Relaxed surfaces of NbSeTiAs (Pmc21)

Miller indices refer to the conventional cell with roughly a = 3.5 Å, b = 6.3 Å, c = 6.3 Å. A slab's termination, or an adsorbate's site, needn't be the most stable one. Unless it was free, the lattice is the bulk crystal's, which may come from another functional.

A (011) slab (6 As, 6 Nb, 6 Se and 6 Ti atoms), relaxed in PBEsol with the first 8 atoms held:
24
Lattice="3.4368 0 0 0 8.9499 0 0 0 27.0156" pbc="T T F"
Se 0 4.236 11.865
Se 0 0.475 12.583
Ti 1.718 2.462 12.656
Nb 0 6.862 12.693
Nb 0 4.111 14.427
Ti 1.718 8.622 14.352
As 1.718 6.127 14.519
As 1.718 2.28 15.151
Se 0 8.752 7.402
Se 0 4.941 7.986
Ti 1.718 6.998 8.243
Nb 0 2.365 8.289
Ti 1.718 4.163 9.798
As 1.718 1.682 10.048
Nb 0 8.591 9.975
As 1.718 6.744 10.686
Se 0 8.734 16.34
Se 0 4.966 16.998
Ti 1.718 6.95 17.1
Nb 0 2.404 17.225
Ti 1.718 4.193 18.696
Nb 0 8.541 18.863
As 1.718 1.65 19.114
As 1.718 6.658 19.622

A (010) slab (8 As, 8 Nb, 8 Se and 8 Ti atoms), relaxed in PBEsol with the first 12 atoms held:
32
Lattice="6.8735 0 0 3.4368 6.3477 0 0 0 27.3985" pbc="T T F"
Nb 3.437 3.22 11.97
Nb 6.874 3.22 11.97
As 5.155 5.028 12.747
As 8.592 5.028 12.747
Se 3.437 1.325 13.699
Se 6.874 1.325 13.699
Ti 1.718 3.141 14.388
Ti 5.155 3.141 14.388
Ti 5.155 6.315 15.152
Ti 8.592 6.315 15.152
Se 3.437 4.499 15.841
Se 6.874 4.499 15.841
Se 6.874 2.736 7.813
Se 3.437 4.992 8.444
Se 6.874 5.864 8.492
Ti 1.325 0.739 8.553
Ti 5.549 0.739 8.553
Ti 5.382 4.149 9.784
Ti 8.365 4.149 9.784
As 1.72 1.788 10.683
As 5.154 1.788 10.683
Nb 3.437 6.188 11.012
Nb 6.874 6.233 11.137
As 1.703 1.833 16.83
As 5.17 1.833 16.83
Nb 3.437 0.021 17.649
Nb 3.437 6.313 17.569
Nb 6.874 3.325 18.144
Nb 3.437 3.095 18.373
As 5.131 4.964 19.058
As 8.616 4.964 19.058
Se 3.437 1.396 20.029

A (110) slab (8 As, 8 Nb, 8 Se and 8 Ti atoms), relaxed in PBEsol:
32
Lattice="6.3477 0 0 0 7.1845 0 0 0 25.8277" pbc="T T F"
Se 4.518 3.413 7.332
As 5.023 7.016 7.384
Nb 6.275 1.937 8.432
Ti 3.311 5.556 8.364
Ti 6.193 4.835 8.62
Nb 3.306 1.289 8.658
As 1.858 3.436 9.21
Se 1.338 6.934 9.244
As 5.02 1.428 10.533
Se 4.5 5.09 10.487
Nb 0.077 3.577 11.216
Ti 3.097 7.184 11.213
Nb 3.207 2.965 11.584
Ti 6.314 6.503 11.596
Se 1.313 1.433 12.387
As 1.854 5.081 12.378
Se 4.486 6.787 13.441
As 5.028 3.139 13.45
Ti 3.14 1.717 14.232
Nb 0.033 5.255 14.244
Ti 6.271 1.036 14.615
Nb 3.251 4.643 14.612
Se 1.326 3.13 15.34
As 1.846 6.792 15.294
Se 4.512 1.286 16.584
As 5.032 4.784 16.617
Ti 3.019 3.385 17.207
Nb 0.133 6.931 17.169
Nb 3.102 6.283 17.396
Ti 0.137 2.664 17.463
As 1.85 1.204 18.444
Se 1.344 4.807 18.496

A (102) slab (10 As, 10 Nb, 10 Se and 10 Ti atoms), relaxed in PBEsol with the first 16 atoms held:
40
Lattice="6.3092 0 0 0 9.3562 0 0 0 25.6616" pbc="T T F"
Nb 5.954 4.338 11.114
Nb 0.355 9.016 11.114
As 1.132 2.149 11.277
As 5.177 6.827 11.277
Se 4.225 0.527 12.053
Se 2.084 5.206 12.053
Ti 3.536 3.022 12.222
Ti 2.773 7.7 12.222
Nb 5.954 1.813 13.445
Nb 0.355 6.491 13.445
As 5.177 4.302 13.608
As 1.132 8.981 13.608
Se 2.084 2.681 14.385
Se 4.225 7.359 14.385
Ti 3.536 0.497 14.553
Ti 2.773 5.175 14.553
Se 2.222 1.009 7.3
Se 4.087 5.687 7.3
Ti 2.812 3.404 7.8
Ti 3.497 8.082 7.8
As 0.952 4.659 8.701
As 5.357 9.337 8.701
Nb 0.457 2.131 8.869
Nb 5.852 6.809 8.869
Se 4.293 3.041 9.711
Se 2.016 7.72 9.711
Ti 2.803 0.894 9.84
Ti 3.506 5.572 9.84
Nb 0.316 3.958 15.81
Nb 5.993 8.636 15.81
As 5.104 1.798 15.951
As 1.205 6.476 15.951
Ti 2.654 2.656 16.818
Ti 3.655 7.334 16.818
Se 2.235 0.143 16.882
Se 4.075 4.821 16.882
Nb 0.321 1.439 17.851
Nb 5.988 6.117 17.851
As 0.942 3.836 18.382
As 5.367 8.514 18.382
